Relaxed structures from a DFT study of LiNbO3 (R3c); LiNbO3-type structure, in shear on (0001) along [1-100]

They can include metastable forms, forms that only their symmetry keeps from distorting, and reference structures, such as a clean host or a free molecule. Many lattices were held, and may come from another functional.

The crystal (LiNbO3), relaxed in r2SCAN with its shear strain held at 1.4% and its other strains free:
{"group": "Cc", "cell": {"a": 8.907, "b": 5.131, "c": 5.464, "beta": 122.11}, "sites": [["Li", "4a", 0.4677, 0.2495, 0.1537], ["Nb", "4a", 0.2483, 0.2486, 0.5003], ["O", "4a", 0.016, 0.1229, 0.3101], ["O", "4a", 0.2101, 0.428, 0.8121], ["O", "4a", 0.337, 0.0553, 0.3108]]}

The crystal (LiNbO3), relaxed in r2SCAN with its shear strain held at 3.5% and its other strains free:
{"group": "Cc", "cell": {"a": 8.925, "b": 5.124, "c": 5.42, "beta": 121.27}, "sites": [["Li", "4a", 0.467, 0.248, 0.1531], ["Nb", "4a", 0.2457, 0.2468, 0.5002], ["O", "4a", 0.0173, 0.1232, 0.3092], ["O", "4a", 0.2113, 0.4271, 0.814], ["O", "4a", 0.3377, 0.0545, 0.3105]]}

The crystal (LiNbO3), relaxed in r2SCAN with its shear strain held at 7% and its other strains free:
{"group": "Cc", "cell": {"a": 8.959, "b": 5.115, "c": 5.355, "beta": 119.82}, "sites": [["Li", "4a", 0.4657, 0.2475, 0.1509], ["Nb", "4a", 0.2422, 0.244, 0.5], ["O", "4a", 0.0196, 0.1237, 0.3097], ["O", "4a", 0.2132, 0.4258, 0.8172], ["O", "4a", 0.3383, 0.0537, 0.3092]]}

The crystal (LiNbO3), relaxed in r2SCAN with its shear strain held at 10.5% and its other strains free:
{"group": "Cc", "cell": {"a": 9.007, "b": 5.108, "c": 5.304, "beta": 118.33}, "sites": [["Li", "4a", 0.4624, 0.2505, 0.1455], ["Nb", "4a", 0.2396, 0.2415, 0.5001], ["O", "4a", 0.0224, 0.1242, 0.3129], ["O", "4a", 0.2162, 0.4252, 0.8214], ["O", "4a", 0.3384, 0.0534, 0.3071]]}

The crystal (LiNbO3), relaxed in r2SCAN with its shear strain held at 14% and its other strains free:
{"group": "Cc", "cell": {"a": 9.083, "b": 5.101, "c": 5.269, "beta": 116.85}, "sites": [["Li", "4a", 0.4575, 0.2547, 0.139], ["Nb", "4a", 0.2373, 0.2389, 0.5002], ["O", "4a", 0.0258, 0.1247, 0.3179], ["O", "4a", 0.2205, 0.4257, 0.8255], ["O", "4a", 0.3379, 0.0535, 0.3044]]}

The crystal (LiNbO3), relaxed in r2SCAN with its shear strain held at 17.5% and its other strains free:
{"group": "Cc", "cell": {"a": 9.206, "b": 5.099, "c": 5.254, "beta": 115.46}, "sites": [["Li", "4a", 0.0509, 0.264, 0.8714], ["Nb", "4a", 0.2643, 0.2357, 0.4983], ["O", "4a", 0.1636, 0.0534, 0.6989], ["O", "4a", 0.2722, 0.4287, 0.1698], ["O", "4a", 0.47, 0.1258, 0.6746]]}

The crystal (LiNbO3), relaxed in r2SCAN with its shear strain held at 12.25% and its other strains free:
{"group": "Cc", "cell": {"a": 9.042, "b": 5.106, "c": 5.285, "beta": 117.58}, "sites": [["Li", "4a", 0.4601, 0.2526, 0.1423], ["Nb", "4a", 0.2384, 0.2403, 0.5002], ["O", "4a", 0.0241, 0.1247, 0.3152], ["O", "4a", 0.2183, 0.4253, 0.8236], ["O", "4a", 0.3381, 0.0536, 0.3057]]}

The crystal (LiNbO3), relaxed in r2SCAN with its shear strain held at 16.63% and its other strains free:
{"group": "Cc", "cell": {"a": 9.17, "b": 5.1, "c": 5.256, "beta": 115.79}, "sites": [["Li", "4a", 0.4514, 0.2616, 0.1312], ["Nb", "4a", 0.2361, 0.2366, 0.5013], ["O", "4a", 0.0289, 0.1257, 0.3233], ["O", "4a", 0.2259, 0.4277, 0.8292], ["O", "4a", 0.3368, 0.0534, 0.302]]}

The crystal (LiNbO3), relaxed in r2SCAN with its shear strain held at 14.97% and its other strains free:
{"group": "Cc", "cell": {"a": 9.113, "b": 5.101, "c": 5.264, "beta": 116.45}, "sites": [["Li", "4a", 0.455, 0.2571, 0.135], ["Nb", "4a", 0.2369, 0.2381, 0.5008], ["O", "4a", 0.027, 0.1252, 0.32], ["O", "4a", 0.2226, 0.4264, 0.8273], ["O", "4a", 0.3376, 0.0534, 0.3039]]}

The crystal (LiNbO3), relaxed in r2SCAN with its shear strain held at 15.75% and its other strains free:
{"group": "Cc", "cell": {"a": 9.136, "b": 5.1, "c": 5.259, "beta": 116.13}, "sites": [["Li", "4a", 0.4539, 0.2581, 0.1338], ["Nb", "4a", 0.2364, 0.2375, 0.5008], ["O", "4a", 0.0278, 0.1252, 0.3214], ["O", "4a", 0.2236, 0.4268, 0.828], ["O", "4a", 0.3373, 0.0533, 0.3031]]}

The crystal (LiNbO3), relaxed in PBEsol with its shear strain held at 1.4% and its other strains free:
{"group": "Cc", "cell": {"a": 8.904, "b": 5.131, "c": 5.448, "beta": 122.2}, "sites": [["Li", "4a", 0.4681, 0.2496, 0.1552], ["Nb", "4a", 0.249, 0.2486, 0.5026], ["O", "4a", 0.0153, 0.1252, 0.3087], ["O", "4a", 0.2109, 0.4286, 0.8112], ["O", "4a", 0.3358, 0.0543, 0.3094]]}

The crystal (LiNbO3), relaxed in PBEsol with its shear strain held at 3.5% and its other strains free:
{"group": "Cc", "cell": {"a": 8.92, "b": 5.125, "c": 5.403, "beta": 121.37}, "sites": [["Li", "4a", 0.4675, 0.2489, 0.1546], ["Nb", "4a", 0.2465, 0.2468, 0.5025], ["O", "4a", 0.0164, 0.1258, 0.3075], ["O", "4a", 0.2122, 0.4275, 0.8136], ["O", "4a", 0.3364, 0.0539, 0.3087]]}

The crystal (LiNbO3), relaxed in PBEsol with its shear strain held at 7% and its other strains free:
{"group": "Cc", "cell": {"a": 8.95, "b": 5.117, "c": 5.336, "beta": 119.91}, "sites": [["Li", "4a", 0.4658, 0.2492, 0.1517], ["Nb", "4a", 0.243, 0.2441, 0.5023], ["O", "4a", 0.0186, 0.1271, 0.3081], ["O", "4a", 0.2146, 0.426, 0.818], ["O", "4a", 0.337, 0.0537, 0.307]]}

The crystal (LiNbO3), relaxed in PBEsol with its shear strain held at 10.5% and its other strains free:
{"group": "Cc", "cell": {"a": 8.994, "b": 5.11, "c": 5.284, "beta": 118.41}, "sites": [["Li", "4a", 0.463, 0.2511, 0.1469], ["Nb", "4a", 0.2403, 0.2417, 0.502], ["O", "4a", 0.0212, 0.1281, 0.311], ["O", "4a", 0.2175, 0.4251, 0.8224], ["O", "4a", 0.3371, 0.0538, 0.3047]]}

The crystal (LiNbO3), relaxed in PBEsol with its shear strain held at 17.5% and its other strains free:
{"group": "Cc", "cell": {"a": 9.198, "b": 5.099, "c": 5.237, "beta": 115.56}, "sites": [["Li", "4a", 0.0504, 0.2663, 0.8694], ["Nb", "4a", 0.2639, 0.2356, 0.4966], ["O", "4a", 0.1649, 0.0543, 0.7016], ["O", "4a", 0.2707, 0.4292, 0.169], ["O", "4a", 0.4711, 0.1294, 0.6763]]}

The crystal (LiNbO3), relaxed in PBEsol with its shear strain held at 12.25% and its other strains free:
{"group": "Cc", "cell": {"a": 9.029, "b": 5.107, "c": 5.265, "beta": 117.67}, "sites": [["Li", "4a", 0.4606, 0.2537, 0.1438], ["Nb", "4a", 0.239, 0.2403, 0.5021], ["O", "4a", 0.0228, 0.1285, 0.3132], ["O", "4a", 0.2197, 0.4253, 0.8247], ["O", "4a", 0.3369, 0.054, 0.3032]]}

The crystal (LiNbO3), relaxed in PBEsol with its shear strain held at 15.75% and its other strains free:
{"group": "Cc", "cell": {"a": 9.125, "b": 5.101, "c": 5.241, "beta": 116.22}, "sites": [["Li", "4a", 0.4537, 0.2617, 0.1353], ["Nb", "4a", 0.237, 0.2373, 0.5027], ["O", "4a", 0.0267, 0.129, 0.3195], ["O", "4a", 0.2256, 0.4271, 0.8293], ["O", "4a", 0.336, 0.0543, 0.3002]]}

The crystal (LiNbO3), relaxed in PBEsol with its shear strain held at 14% and its other strains free:
{"group": "Cc", "cell": {"a": 9.071, "b": 5.104, "c": 5.251, "beta": 116.93}, "sites": [["Li", "4a", 0.4575, 0.257, 0.1397], ["Nb", "4a", 0.2379, 0.2389, 0.5022], ["O", "4a", 0.0246, 0.1288, 0.3161], ["O", "4a", 0.2223, 0.4259, 0.8271], ["O", "4a", 0.3366, 0.0541, 0.3019]]}

The crystal (LiNbO3), relaxed in RPBE with its shear strain held at 1.4% and its other strains free:
{"group": "Cc", "cell": {"a": 9.116, "b": 5.239, "c": 5.585, "beta": 122.16}, "sites": [["Li", "4a", 0.4667, 0.2486, 0.1529], ["Nb", "4a", 0.2467, 0.2483, 0.4963], ["O", "4a", 0.0187, 0.1292, 0.3119], ["O", "4a", 0.2135, 0.4348, 0.8127], ["O", "4a", 0.3334, 0.0534, 0.3132]]}

The crystal (LiNbO3), relaxed in RPBE with its shear strain held at 3.5% and its other strains free:
{"group": "Cc", "cell": {"a": 9.155, "b": 5.224, "c": 5.543, "beta": 121.38}, "sites": [["Li", "4a", 0.4654, 0.2467, 0.1523], ["Nb", "4a", 0.2439, 0.246, 0.4965], ["O", "4a", 0.0206, 0.128, 0.3114], ["O", "4a", 0.2148, 0.4346, 0.8131], ["O", "4a", 0.3343, 0.0518, 0.3137]]}

The crystal (LiNbO3), relaxed in RPBE with its shear strain held at 7% and its other strains free:
{"group": "Cc", "cell": {"a": 9.229, "b": 5.207, "c": 5.485, "beta": 120.04}, "sites": [["Li", "4a", 0.4617, 0.2467, 0.1477], ["Nb", "4a", 0.2405, 0.2427, 0.4973], ["O", "4a", 0.0239, 0.1268, 0.3137], ["O", "4a", 0.2178, 0.4347, 0.8149], ["O", "4a", 0.3352, 0.0501, 0.3133]]}

The crystal (LiNbO3), relaxed in RPBE with its shear strain held at 14% and its other strains free:
{"group": "Cc", "cell": {"a": 9.499, "b": 5.201, "c": 5.421, "beta": 117.51}, "sites": [["Li", "4a", 0.4444, 0.2612, 0.1291], ["Nb", "4a", 0.2366, 0.236, 0.5009], ["O", "4a", 0.0328, 0.1291, 0.3262], ["O", "4a", 0.2319, 0.4399, 0.8226], ["O", "4a", 0.3333, 0.0477, 0.3082]]}

The crystal (LiNbO3), relaxed in RPBE with its shear strain held at 8.75% and its other strains free:
{"group": "Cc", "cell": {"a": 9.277, "b": 5.203, "c": 5.462, "beta": 119.37}, "sites": [["Li", "4a", 0.4586, 0.2486, 0.1443], ["Nb", "4a", 0.2392, 0.2411, 0.4979], ["O", "4a", 0.0258, 0.1269, 0.3158], ["O", "4a", 0.2203, 0.4352, 0.8165], ["O", "4a", 0.3351, 0.0496, 0.3124]]}

The crystal (LiNbO3), relaxed in RPBE with its shear strain held at 12.25% and its other strains free:
{"group": "Cc", "cell": {"a": 9.415, "b": 5.201, "c": 5.431, "beta": 118.11}, "sites": [["Li", "4a", 0.4489, 0.2567, 0.1336], ["Nb", "4a", 0.2374, 0.2377, 0.5], ["O", "4a", 0.0304, 0.1284, 0.3224], ["O", "4a", 0.2281, 0.4379, 0.8211], ["O", "4a", 0.3342, 0.0483, 0.31]]}

The crystal (LiNbO3), relaxed in RPBE with its shear strain held at 11.37% and its other strains free:
{"group": "Cc", "cell": {"a": 9.375, "b": 5.2, "c": 5.437, "beta": 118.42}, "sites": [["Li", "4a", 0.4515, 0.2544, 0.1365], ["Nb", "4a", 0.2378, 0.2385, 0.4994], ["O", "4a", 0.0292, 0.1278, 0.3205], ["O", "4a", 0.2259, 0.437, 0.8199], ["O", "4a", 0.3346, 0.0487, 0.3107]]}

The crystal (LiNbO3), relaxed in RPBE with its shear strain held at 10.5% and its other strains free:
{"group": "Cc", "cell": {"a": 9.339, "b": 5.199, "c": 5.444, "beta": 118.72}, "sites": [["Li", "4a", 0.4541, 0.2523, 0.1394], ["Nb", "4a", 0.2382, 0.2394, 0.4987], ["O", "4a", 0.0281, 0.1271, 0.3187], ["O", "4a", 0.2237, 0.4361, 0.8188], ["O", "4a", 0.3349, 0.049, 0.3113]]}
